Relaxed structures from a DFT study of these cases:
- Cu on Ga's site with added H near the interface of amorphous Al2O3 on amorphous InGaZnO4
- Cu on Ga's site near the interface of amorphous Al2O3 on amorphous InGaZnO4

They can include metastable forms and reference structures, such as a clean host or a free molecule. Learned potentials proposed many of the starting structures, and made any amorphous part.

A periodic cell (Al52CuGa19HIn20O158Zn20, charge +3), relaxed in r2SCAN:
271
Lattice="11 0 0 0 11 0 0 0 25.6374" pbc="T T T"
O 7.577 9.476 0.232
O 0.276 9.907 0.241
Ga 8.287 3.745 0.267
In 2.582 3.948 0.496
Zn 6.919 0.228 0.697
Zn 3.539 0.534 0.676
O 5.701 7.177 0.66
Ga 5.687 5.287 1.091
O 8.969 5.304 1.098
In 3.572 7.511 1.087
O 1.391 7.716 1.137
In 9.413 9.089 1.06
O 5.843 3.224 1.181
In 10.958 6.139 1.156
O 3.836 5.385 1.333
O 3.066 2.193 1.647
O 9.105 2.748 1.628
Zn 0.026 2.879 1.637
O 3.342 9.807 1.606
O 0.383 0.958 1.737
Zn 1.464 9.638 1.847
O 0.922 4.479 2.183
O 5.818 0.287 2.372
O 9.637 7.525 2.532
O 8.79 10.608 2.472
Ga 5.802 2.12 2.585
O 6.393 5.552 2.883
Zn 8.439 5.814 2.957
Ga 10.368 0.292 3.106
O 4.306 7.696 3.103
Ga 2.841 2.021 3.447
Zn 8.857 2.868 3.535
O 0.395 9.719 3.507
In 4.279 9.89 3.496
O 1.055 6.726 3.715
O 7.163 2.094 3.837
O 4.593 2.694 3.897
Zn 4.982 4.697 3.982
Ga 1.333 4.882 3.97
Ga 10.718 7.973 3.974
In 7.372 10.916 4.141
O 2.903 0.36 4.184
O 9.347 4.557 4.253
Zn 2.871 7.125 4.261
In 6.029 7.324 4.323
O 1.636 3.022 4.366
O 10.11 1.472 4.498
O 6.021 9.385 4.486
O 3.204 5.206 4.566
O 7.925 6.899 5.024
Zn 1.595 10.173 5.047
O 2.954 8.82 5.135
Ga 5.687 2.416 5.516
O 8.764 10.074 5.5
Zn 0.108 2.964 5.644
O 6.165 4.23 5.569
O 10.629 8.115 5.776
O 6.548 0.882 5.94
O 0.835 4.927 5.9
In 8.288 4.997 5.966
O 5.063 6.822 6.17
In 2.769 4.056 6.377
In 9.769 0.557 6.505
O 4.115 2.344 6.592
In 8.649 8.251 6.606
Zn 0.287 6.554 6.747
O 0.835 10.751 6.748
O 9.677 2.666 7.014
In 3.847 8.274 6.957
Zn 2.723 0.944 7.069
O 1.461 2.532 7.159
O 4.108 10.38 7.316
Zn 5.627 5.383 7.4
O 9.401 6.299 7.405
O 1.721 7.71 7.648
In 6.323 10.818 7.664
O 7.412 4.474 7.807
O 7.022 8.81 7.829
O 3.958 4.529 8.036
Ga 0.82 9.334 7.953
O 8.392 0.432 8.131
In 8.046 2.561 8.515
O 6.031 1.925 8.645
Ga 4.361 2.75 8.567
O 10.107 9.073 8.632
In 0.174 3.039 8.746
Zn 8.535 5.52 9.036
O 3.3 1.198 9.101
O 4.139 8.299 9.088
Ga 3.846 10.232 9.209
O 5.911 6.098 9.326
O 1.95 9.78 9.444
O 10.9 1.093 9.456
Zn 2.25 7.606 9.613
O 9.395 3.81 9.67
In 6.268 8.155 9.672
O 5.645 10.409 9.804
O 1.581 3.842 10.03
In 9.318 10.915 9.971
Zn 1.612 0.612 10.064
Ga 9.991 7.933 10.14
O 8.352 7.062 10.222
O 4.494 3.469 10.435
Ga 4.723 5.321 10.449
O 0.473 6.927 10.383
Zn 6.051 1.294 10.523
O 8.016 1.483 10.571
O 3.037 6.194 10.731
Ga 2.829 3.04 11.214
O 9.761 9.391 11.308
In 0.931 5.219 11.547
O 2.171 1.405 11.69
H 3.046 6.475 11.675
In 9.095 2.776 11.764
O 6.222 8.495 11.889
Zn 7.75 6.383 12.009
O 3.701 9.316 12.051
O 5.233 1.265 12.234
O 5.39 6.046 12.152
O 10.874 3.56 12.316
Cu 4.618 7.736 12.303
O 8.117 4.576 12.381
Zn 5.268 10.384 12.444
O 2.722 4.265 12.576
O 10.106 0.972 12.763
Ga 0.929 1.221 13.023
Ga 9.885 9.061 13.122
O 3.217 7.211 13.3
O 8.472 7.759 13.289
Ga 2.323 9.077 13.307
O 0.584 8.285 13.39
Zn 4.266 4.903 13.464
O 0.364 5.622 13.575
Ga 5.931 2.091 13.674
O 7.791 2.211 13.695
Ga 6.908 8.443 13.918
O 1.609 10.727 13.864
O 5.868 3.898 13.99
Al 7.76 4.093 14.046
Al 0.04 3.972 14.112
O 6.387 10.184 14.093
O 0.97 2.463 14.331
Al 0.59 6.972 14.603
O 9.536 9.954 14.667
In 9.316 1.082 14.795
O 9.408 3.75 14.869
O 7.512 5.61 15.019
O 3.163 9.167 15.036
O 5.755 7.6 15.197
O 5.345 1.461 15.347
O 4.155 5.702 15.34
Al 3.676 7.48 15.33
O 1.999 6.739 15.583
Al 2.027 10.425 15.614
O 10.257 7.253 15.702
Al 6.219 10.951 15.687
O 3.096 3.406 15.797
Al 5.867 5.682 15.796
O 0.684 4.269 15.998
Al 1.435 2.509 16.069
Al 2.453 5.042 16.053
Al 8.679 6.502 16.057
O 7.848 0.351 16.231
Al 9.878 8.995 16.162
O 2.296 0.995 16.279
O 8.173 8.26 16.29
O 0.558 9.66 16.332
Al 4.617 2.764 16.396
O 10.559 1.875 16.491
Al 9.803 3.558 16.685
O 5.779 4.098 16.74
O 5.551 9.743 16.776
Al 6.53 8.213 16.936
O 8.946 5.149 17.201
O 8.093 2.82 17.279
O 3.952 7.661 17.272
O 6.666 6.387 17.358
Al 7.286 4.335 17.632
O 2.782 10.165 17.662
Al 7.912 1.162 17.798
O 2.493 5.235 17.819
O 4.327 1.946 17.911
Al 4.229 9.302 17.854
O 1.571 2.586 18.032
Al 1.046 9.597 18.037
Al 2.674 1.059 18.122
Al 2.748 6.878 18.345
O 10.169 9.099 18.425
O 10.356 3.524 18.492
O 1.382 7.956 18.545
O 6.495 0.528 18.643
Al 10.912 1.781 18.616
Al 1.18 4.292 18.653
O 6.761 8.499 18.707
O 0.903 0.199 18.804
O 9.348 0.812 18.753
O 0.142 5.746 18.929
Al 9.463 5.044 19.215
Al 7.212 6.784 19.153
Al 10.706 7.45 19.225
O 7.481 4.764 19.337
O 8.964 6.85 19.314
Al 5.135 1.526 19.463
O 4.57 9.342 19.636
Al 9.491 10.283 19.617
Al 6.399 9.97 19.795
O 3.361 0.899 19.866
O 3.473 6.733 19.943
O 1.905 4.229 20.34
O 0.467 1.908 20.423
O 5.958 6.397 20.358
O 5.994 2.817 20.451
O 8.017 10.164 20.502
Al 0.997 0.189 20.694
Al 6.159 4.631 20.8
Al 4.856 7.77 20.755
O 2.108 9.762 20.842
O 5.584 0.361 20.877
O 9.762 4.707 20.944
Al 3.788 10.502 20.939
O 0.128 7.482 20.97
O 10.487 10.304 21.033
Al 2.965 5.468 21.055
Al 1.31 2.982 21.476
O 6.208 8.791 21.463
O 4.385 4.583 21.659
Al 6.6 1.667 21.817
Al 0.045 5.762 21.817
Al 1.695 8.198 21.778
O 3.619 8.206 22.022
O 1.804 6.291 22.116
Al 7.605 9.621 22.137
O 8.266 2.337 22.242
O 7.19 4.854 22.309
Al 8.862 4.171 22.392
O 1 0.465 22.509
O 2.7 2.444 22.5
O 0.448 3.98 22.626
Al 10.615 10.233 22.849
O 3.88 10.926 22.756
Al 4.146 3.36 22.927
O 7.01 0.111 23.017
O 9.075 9.073 22.978
O 5.615 2.39 23.135
O 9.787 5.951 23.081
Al 2.469 0.837 23.301
O 0.775 8.853 23.265
O 5.03 6.436 23.638
Al 6.59 5.756 23.72
Al 4.154 7.915 23.655
Al 5.362 10.832 23.747
Al 9.281 7.466 23.769
Al 8.686 1.684 23.859
O 10.002 0.516 24.168
O 9.315 3.537 24.192
O 7.586 7.162 24.206
Al 0.106 3.919 24.325
O 5.371 9.125 24.257
O 4.063 3.472 24.693
O 2.829 8.046 24.773
O 2.143 0.516 24.96
Al 5.71 2.636 25.032
Al 1.048 8.396 25.015
O 6.696 4.605 25.104
O 5.203 0.805 25.242
O 7.517 1.954 25.198
O 0.999 5.138 25.209
O 10.27 7.658 25.234
Al 6.564 8.22 25.211
O 0.579 2.562 25.341
Al 0.436 0.732 25.494

A periodic cell (Al52CuGa19HIn20O158Zn20, charge +3), relaxed in r2SCAN:
271
Lattice="11 0 0 0 11 0 0 0 25.6374" pbc="T T T"
O 7.579 9.481 0.233
O 0.276 9.911 0.245
Ga 8.296 3.75 0.279
In 2.59 3.954 0.507
Zn 6.926 0.238 0.696
Zn 3.538 0.541 0.674
O 5.705 7.188 0.667
Ga 5.697 5.302 1.088
O 8.98 5.314 1.097
In 3.581 7.519 1.096
O 1.396 7.721 1.146
In 9.413 9.088 1.062
O 5.85 3.233 1.183
In 10.967 6.142 1.166
O 3.845 5.388 1.352
O 9.107 2.732 1.629
Zn 0.027 2.887 1.639
O 3.341 9.828 1.625
O 0.396 0.963 1.74
O 3.078 2.196 1.659
Zn 1.462 9.643 1.846
O 0.937 4.481 2.194
O 5.832 0.296 2.385
O 9.639 7.537 2.547
O 8.788 10.61 2.477
Ga 5.8 2.131 2.587
O 6.399 5.566 2.886
Zn 8.446 5.82 2.947
Ga 10.366 0.303 3.095
O 4.294 7.712 3.117
Ga 2.846 2.026 3.458
Zn 8.86 2.883 3.53
O 0.396 9.73 3.511
In 4.276 9.897 3.512
O 1.043 6.721 3.739
O 7.158 2.122 3.848
O 4.596 2.706 3.907
Zn 4.973 4.712 3.97
Ga 1.342 4.88 3.986
Ga 10.722 7.985 3.988
In 7.366 10.927 4.135
O 2.926 0.381 4.234
O 9.354 4.57 4.256
Zn 2.859 7.138 4.275
In 6.03 7.331 4.315
O 1.639 3.021 4.379
O 10.111 1.478 4.494
O 6.018 9.394 4.506
O 3.207 5.212 4.607
O 7.925 6.914 5.038
Zn 1.589 10.189 5.041
O 2.937 8.828 5.177
Ga 5.72 2.442 5.503
O 8.748 10.076 5.505
O 6.159 4.262 5.569
Zn 0.137 2.958 5.665
O 10.653 8.148 5.799
O 6.568 0.903 5.946
O 0.849 4.919 5.929
In 8.299 5.01 5.965
O 5.076 6.835 6.175
In 2.792 4.086 6.419
In 9.768 0.564 6.48
O 4.147 2.385 6.62
In 8.651 8.253 6.603
Zn 0.288 6.552 6.739
O 0.835 10.767 6.75
O 9.721 2.656 7.032
In 3.857 8.281 6.965
Zn 2.753 0.938 7.055
O 1.509 2.54 7.19
O 4.171 10.394 7.334
Zn 5.674 5.382 7.36
O 9.406 6.32 7.415
O 1.706 7.669 7.703
In 6.352 10.818 7.662
O 7.433 4.453 7.801
O 7.06 8.831 7.877
Ga 0.813 9.305 7.896
O 8.414 0.442 8.128
O 4.002 4.54 8.132
In 8.072 2.569 8.514
Ga 4.384 2.684 8.57
O 6.058 1.866 8.651
O 10.126 9.086 8.659
In 0.22 3.059 8.771
Zn 8.549 5.516 9.03
O 3.303 1.155 9.11
O 4.179 8.314 9.069
Ga 3.878 10.229 9.227
O 5.908 6.076 9.293
O 1.954 9.767 9.383
O 10.902 1.15 9.55
O 9.437 3.83 9.662
Zn 2.244 7.707 9.684
In 6.274 8.102 9.677
O 5.656 10.373 9.942
O 1.676 3.86 10.03
In 9.31 10.955 9.964
Zn 1.606 0.555 10.057
Ga 4.5 5.25 10.14
O 8.367 7.067 10.23
Ga 9.979 7.982 10.159
O 4.495 3.378 10.411
Zn 6.076 1.34 10.556
O 8.034 1.541 10.577
O 3.054 6.326 10.734
O 0.481 7.146 10.763
Ga 2.86 2.938 11.223
O 9.642 9.436 11.324
In 1.179 5.261 11.589
O 2.166 1.321 11.703
In 9.182 2.808 11.742
O 3.542 9.204 11.803
Cu 4.284 7.45 11.921
O 5.166 5.885 11.986
Zn 8.015 6.367 12.038
O 5.976 8.31 11.973
O 5.198 1.193 12.23
Zn 5.215 10.27 12.221
O 10.949 3.612 12.286
O 8.141 4.564 12.386
H 0.529 7.786 12.375
O 2.761 4.149 12.602
O 10.104 0.945 12.785
Ga 0.928 1.181 13.043
Ga 9.692 9.202 13.144
O 8.378 7.833 13.286
O 0.478 8.264 13.258
Ga 2.494 9.147 13.333
Zn 4.29 4.845 13.431
O 3.139 7.314 13.475
O 0.46 5.641 13.585
Ga 5.926 2.035 13.65
O 7.787 2.197 13.689
Ga 6.691 8.372 13.803
O 1.59 10.661 13.892
O 5.872 3.858 13.957
Al 7.753 4.066 14.038
O 6.316 10.152 14.011
Al 0.078 3.976 14.084
O 0.975 2.444 14.328
Al 0.616 6.965 14.643
O 9.59 9.986 14.744
In 9.311 1.124 14.821
O 9.43 3.746 14.842
O 7.497 5.603 14.996
O 3.265 9.244 15.084
O 5.729 7.577 15.215
O 5.329 1.437 15.329
O 4.14 5.69 15.312
Al 3.704 7.502 15.335
Al 6.2 10.911 15.62
O 2.002 6.789 15.659
O 10.247 7.259 15.662
Al 2.055 10.418 15.664
O 3.101 3.4 15.8
Al 5.852 5.676 15.8
O 0.702 4.282 15.974
Al 8.665 6.503 16.042
Al 1.437 2.515 16.067
Al 2.473 5.044 16.057
O 7.814 0.352 16.197
Al 9.889 8.984 16.235
O 2.292 1.001 16.288
O 8.197 8.245 16.34
O 0.604 9.599 16.339
Al 4.621 2.743 16.387
O 10.566 1.887 16.493
Al 9.806 3.567 16.676
O 5.781 4.086 16.722
O 5.57 9.733 16.765
Al 6.546 8.21 16.943
O 8.943 5.148 17.175
O 8.092 2.812 17.255
O 3.965 7.66 17.284
O 6.661 6.376 17.352
Al 7.288 4.329 17.622
O 2.798 10.17 17.667
Al 7.891 1.15 17.774
O 2.506 5.232 17.822
O 4.331 1.945 17.913
Al 4.25 9.304 17.855
O 1.569 2.595 18.032
Al 2.675 1.071 18.132
Al 1.071 9.589 18.055
Al 2.76 6.877 18.354
O 10.168 9.095 18.394
O 10.348 3.526 18.485
O 6.491 0.519 18.646
Al 10.903 1.784 18.606
O 1.391 7.953 18.57
O 9.339 0.799 18.721
Al 1.18 4.297 18.657
O 6.753 8.489 18.714
O 0.902 0.201 18.793
O 0.137 5.746 18.899
Al 9.465 5.043 19.218
Al 7.213 6.775 19.154
Al 10.709 7.44 19.233
O 7.488 4.758 19.327
O 8.965 6.848 19.312
Al 5.139 1.522 19.468
O 4.571 9.342 19.638
Al 9.488 10.282 19.605
Al 6.398 9.965 19.803
O 3.359 0.901 19.872
O 3.479 6.729 19.953
O 1.897 4.236 20.345
O 0.463 1.911 20.415
O 5.962 6.389 20.36
O 6.002 2.812 20.451
O 8.02 10.161 20.5
Al 0.995 0.194 20.688
Al 6.158 4.625 20.805
Al 4.861 7.765 20.762
O 2.103 9.763 20.833
O 5.584 0.359 20.881
O 9.771 4.709 20.943
Al 3.786 10.497 20.943
O 0.128 7.48 20.973
O 10.487 10.305 21.019
Al 2.966 5.466 21.066
Al 1.303 2.983 21.476
O 6.214 8.788 21.462
O 4.386 4.573 21.656
Al 6.605 1.665 21.823
Al 0.052 5.767 21.822
Al 1.695 8.196 21.776
O 3.62 8.223 22.022
O 1.812 6.292 22.128
Al 7.608 9.62 22.139
O 8.272 2.34 22.248
O 7.195 4.855 22.309
Al 8.87 4.18 22.395
O 0.998 0.468 22.501
O 2.695 2.448 22.501
O 0.447 3.979 22.631
Al 10.616 10.234 22.842
O 3.878 10.931 22.758
Al 4.145 3.359 22.931
O 7.008 0.109 23.015
O 9.08 9.075 22.978
O 5.615 2.39 23.137
O 9.79 5.951 23.085
Al 2.466 0.84 23.299
O 0.78 8.858 23.266
O 5.033 6.441 23.621
Al 6.59 5.762 23.718
Al 4.155 7.915 23.655
Al 5.361 10.836 23.749
Al 9.284 7.467 23.772
Al 8.698 1.698 23.866
O 10.007 0.521 24.168
O 9.321 3.541 24.2
O 7.588 7.169 24.206
Al 0.112 3.924 24.332
O 5.37 9.13 24.258
O 4.065 3.474 24.698
O 2.834 8.051 24.781
O 2.142 0.518 24.959
Al 5.716 2.642 25.034
Al 1.051 8.4 25.017
O 6.701 4.612 25.106
O 5.206 0.809 25.248
O 7.519 1.958 25.198
O 1.007 5.141 25.218
O 10.276 7.66 25.237
Al 6.564 8.225 25.212
O 0.584 2.566 25.346
Al 0.437 0.736 25.496

A periodic cell (Al52CuGa19HIn20O158Zn20, charge +3), relaxed in r2SCAN:
271
Lattice="11 0 0 0 11 0 0 0 25.6374" pbc="T T T"
O 7.589 9.469 0.232
Ga 8.3 3.719 0.283
O 0.285 9.9 0.251
In 2.587 3.921 0.512
Zn 6.949 0.235 0.664
Zn 3.558 0.499 0.661
O 5.713 7.169 0.661
Ga 5.707 5.279 1.066
O 9.004 5.275 1.083
In 3.583 7.481 1.075
O 1.401 7.699 1.14
In 9.423 9.065 1.058
O 5.867 3.204 1.176
In 10.978 6.117 1.16
O 3.858 5.351 1.357
O 3.11 2.158 1.638
O 9.086 2.651 1.608
Zn 10.993 2.861 1.631
O 3.368 9.782 1.599
O 0.427 0.948 1.753
Zn 1.489 9.62 1.835
O 0.948 4.425 2.174
O 5.864 0.248 2.362
O 9.649 7.501 2.53
O 8.822 10.575 2.48
Ga 5.798 2.078 2.558
O 6.417 5.511 2.861
Zn 8.472 5.766 2.925
Ga 10.402 0.262 3.099
O 4.325 7.652 3.081
Ga 2.846 1.952 3.422
Zn 8.859 2.801 3.508
O 0.422 9.682 3.494
In 4.309 9.831 3.483
O 1.06 6.659 3.702
O 7.143 2.079 3.846
O 4.595 2.638 3.885
Zn 4.949 4.65 3.885
Ga 1.322 4.811 3.966
Ga 10.753 7.934 3.957
In 7.409 10.87 4.127
O 2.948 0.308 4.189
O 9.412 4.489 4.191
Zn 2.889 7.056 4.229
In 6.088 7.273 4.245
O 1.653 2.939 4.371
O 10.109 1.417 4.505
O 6.062 9.33 4.461
O 3.197 5.126 4.559
O 7.966 6.819 5.008
Zn 1.631 10.112 5.015
O 2.979 8.756 5.116
Ga 5.733 2.339 5.456
O 6.155 4.182 5.498
O 8.789 10.006 5.495
Zn 0.146 2.855 5.661
O 10.694 8.069 5.765
O 6.631 0.841 5.948
O 0.839 4.826 5.887
In 8.439 4.934 5.928
O 5.055 6.725 6.044
In 2.787 3.947 6.335
In 9.812 0.466 6.509
O 4.176 2.268 6.592
In 8.714 8.174 6.581
Zn 0.356 6.481 6.706
O 0.89 10.685 6.723
In 3.894 8.19 6.904
O 9.751 2.56 7.05
Zn 2.738 0.844 7.053
Zn 5.73 5.205 7.103
O 1.52 2.458 7.187
O 4.2 10.295 7.266
O 9.473 6.214 7.369
O 1.786 7.591 7.605
In 6.404 10.707 7.633
O 7.491 4.328 7.7
O 7.038 8.695 7.738
Ga 0.865 9.219 7.878
O 4.014 4.436 8.013
O 8.457 0.326 8.157
In 8.077 2.446 8.51
Ga 4.429 2.562 8.539
O 10.158 8.984 8.567
O 6.085 1.737 8.679
In 0.248 2.968 8.804
O 5.88 5.984 8.82
Zn 8.616 5.416 8.974
O 4.158 8.206 9.045
O 3.342 1.058 9.087
Ga 3.912 10.153 9.139
O 1.997 9.673 9.341
O -0.001 1.024 9.508
In 6.277 7.949 9.536
O 9.407 3.719 9.647
Zn 2.291 7.487 9.584
Ga 4.532 5.212 9.831
O 5.718 10.195 9.813
O 1.665 3.912 9.993
In 9.382 10.904 10.014
Zn 1.688 0.412 10.149
O 8.389 7.009 10.113
Ga 10.04 7.879 10.082
O 4.522 3.391 10.317
O 0.548 6.914 10.383
Zn 6.123 1.044 10.58
O 8.049 1.442 10.603
O 3.259 6.213 10.808
Ga 2.882 3.009 11.143
O 5.822 6.459 11.139
O 9.761 9.322 11.272
H 3.43 9.039 11.351
In 1.18 5.307 11.615
O 2.118 1.447 11.667
In 9.107 2.825 11.753
O 3.183 9.846 11.824
Zn 7.735 6.385 11.919
Cu 4.41 7.1 12.057
O 5.239 1.15 12.271
O 10.841 3.741 12.277
O 8.094 4.606 12.392
O 2.773 4.17 12.539
O 5.512 8.428 12.579
O 10.1 1.058 12.749
Zn 4.966 10.315 12.727
Ga 0.919 1.294 13.033
Ga 9.765 9.02 13.098
O 8.27 7.834 13.194
O 3.16 7.455 13.315
Ga 2.207 9.161 13.323
O 0.495 8.326 13.398
O 0.563 5.653 13.629
Ga 5.975 2.03 13.67
O 7.814 2.256 13.745
O 5.825 3.858 13.9
Zn 3.975 4.366 13.901
O 1.511 10.803 13.934
Ga 6.733 8.457 14.003
Al 0.012 4.049 14.076
Al 7.712 4.14 14.057
O 6.383 10.265 14.19
O 0.958 2.567 14.313
Al 0.594 7.037 14.623
O 9.469 9.966 14.622
In 9.31 1.084 14.792
O 9.394 3.912 14.867
O 7.407 5.658 15.032
O 3.156 9.296 15.032
O 4.098 5.777 15.323
Al 3.649 7.579 15.294
O 5.356 1.513 15.391
O 5.689 7.654 15.362
O 10.189 7.284 15.633
O 3.12 3.501 15.719
O 1.97 6.865 15.663
Al 1.987 10.496 15.666
Al 6.227 0.007 15.78
Al 5.791 5.791 15.876
Al 8.63 6.526 16.047
Al 1.359 2.563 16.064
O 0.682 4.327 16.053
Al 2.389 5.142 16.093
Al 9.823 9.027 16.113
O 7.877 0.376 16.284
O 2.28 1.087 16.282
O 8.139 8.284 16.321
O 0.488 9.71 16.348
O 10.518 1.94 16.445
Al 4.608 2.804 16.427
Al 9.765 3.619 16.683
O 5.732 4.167 16.747
O 5.534 9.807 16.856
Al 6.503 8.261 17.01
O 8.915 5.206 17.21
O 8.052 2.882 17.267
O 3.921 7.718 17.299
O 6.642 6.415 17.428
Al 7.253 4.405 17.645
O 2.724 10.218 17.636
Al 7.911 1.231 17.828
O 2.496 5.275 17.847
O 4.286 2.011 17.936
Al 4.172 9.357 17.871
O 1.539 2.639 18.035
Al 2.634 1.113 18.138
Al 0.981 9.634 18.059
Al 2.728 6.931 18.366
O 10.32 3.562 18.496
O 10.153 9.139 18.492
O 1.361 8.005 18.571
O 6.481 0.595 18.652
Al 10.893 1.84 18.672
Al 1.153 4.346 18.657
O 0.882 0.251 18.816
O 9.338 0.875 18.788
O 6.767 8.536 18.761
O 0.118 5.791 18.913
Al 9.448 5.08 19.238
Al 7.209 6.82 19.206
Al 10.689 7.488 19.266
O 7.474 4.789 19.361
O 8.953 6.879 19.371
Al 5.115 1.567 19.479
O 4.546 9.381 19.643
Al 9.471 10.337 19.648
Al 6.379 10.015 19.815
O 3.339 0.927 19.87
O 3.463 6.769 19.958
O 1.888 4.27 20.344
O 0.462 1.947 20.449
O 5.948 6.423 20.393
O 5.988 2.842 20.462
O 7.995 10.227 20.524
Al 0.984 0.221 20.715
Al 6.152 4.653 20.817
Al 4.845 7.802 20.765
O 2.091 9.789 20.85
O 5.562 0.394 20.883
Al 3.769 10.529 20.948
O 9.778 4.717 20.954
O 0.128 7.497 21.001
Al 2.963 5.496 21.066
O 10.469 10.35 21.059
Al 1.319 3.019 21.487
O 6.196 8.828 21.47
O 4.377 4.596 21.658
Al 6.601 1.685 21.823
Al 0.055 5.778 21.838
Al 1.693 8.217 21.791
O 3.614 8.24 22.033
O 1.814 6.311 22.141
Al 7.603 9.639 22.147
O 8.272 2.346 22.241
O 7.195 4.864 22.316
Al 8.87 4.188 22.4
O 0.998 0.49 22.526
O 2.704 2.464 22.505
O 0.462 4.003 22.643
O 3.875 10.944 22.762
Al 4.148 3.382 22.935
Al 10.615 10.248 22.866
O 7 0.122 23.02
O 9.072 9.08 22.983
O 5.618 2.413 23.135
O 9.783 5.952 23.092
Al 2.47 0.859 23.311
O 0.779 8.874 23.278
O 5.031 6.435 23.631
Al 6.592 5.762 23.725
Al 4.155 7.91 23.656
Al 5.358 10.828 23.744
Al 9.28 7.47 23.772
Al 8.703 1.697 23.855
O 10.004 0.516 24.183
O 9.328 3.531 24.195
O 7.587 7.168 24.207
Al 0.116 3.918 24.338
O 5.367 9.125 24.264
O 4.067 3.474 24.702
O 2.83 8.034 24.775
O 2.15 0.511 24.965
Al 5.716 2.634 25.024
Al 1.05 8.389 25.016
O 6.706 4.602 25.104
O 5.211 0.803 25.236
O 7.517 1.949 25.179
O 1.02 5.13 25.217
O 10.28 7.652 25.232
Al 6.564 8.22 25.214
O 0.59 2.555 25.347
Al 0.448 0.724 25.505
